Computed properties of Na2CdBrCl3 (Amm2)

This crystal was built from Na2CdBr4 (Cmmm; itself a constructed crystal) by replacing 75% of the Br by Cl in an ordered pattern.

Structure relaxed by PBEsol in the program VASP. Also run on that structure: the hybrid HSE06 (Quantum ESPRESSO). Relaxed separately: the machine-learned potential PET-OMAD-S and r2SCAN (GPAW).

Computing times, on virtual CPUs of a shared Intel Xeon server
Method | k-points | One run
PBEsol (VASP) | 4×4×6 | not given
r2SCAN (GPAW) | 4×4×6 | 3.2 min on 2 CPUs
HSE06 (Quantum ESPRESSO) | 2×2×4 | not given
PET-OMAD-S | n/a | under 1 s on 1 CPU
One run is the wall time to compute the 7-atom cell from scratch, at fixed geometry with those k-points, plus any analysis of its bands, orbitals and charges, which differs between methods.

The formation energy's elemental references include the Br2 molecule.

The crystal is orthorhombic (Amm2). Its primitive cell in POSCAR format:
Na2CdBrCl3
1.0
0 -5.7699 -3.9427
0 5.7699 -3.9427
3.9188 0 0
Na Br Cl Cd
2 1 3 1
Direct
0.0007 0.5205 0
0.5205 0.0007 0
0.2488 0.2488 0
0.7213 0.7213 0
0.736 0.2792 0.5
0.2792 0.736 0.5
0.4934 0.4934 0.5

Na has 1 Br at 3.00 and 5 Cl at 2.79 to 2.80 Å; Cd has 2 Br at 2.75 and 4 Cl at 2.64 to 2.66 Å.

Property | Method and value
Band gap (eV) | PBEsol gives 3.36, HSE06 gives 4.51, r2SCAN gives 4.03
Formation energy (eV/atom) | PBEsol gives −1.507, PET-OMAD-S gives −1.502, r2SCAN gives −1.748
Volume per atom (Å³) | PBEsol gives 25.47, PET-OMAD-S gives 25.64, r2SCAN gives 25.65
Mean static permittivity | PBEsol gives 6.0
Bulk modulus (GPa) | PBEsol gives 18, PET-OMAD-S gives 17
Harmonic-mean electron mass (m_e) | PBEsol gives 0.400
Long-wavelength refractive index | PBEsol gives 1.72

In PBEsol the gap is direct; the valence edge is mainly Br p. LDA in the program GPAW disagrees on the volume per atom, giving 23.58 Å³.

At 0 K, PBEsol finds no imaginary vibration at the zone centre. Its PBEsol energy of mixing from Na2CdBr4 and Na2CdCl4 in the Cmmm structure is −4 meV/atom.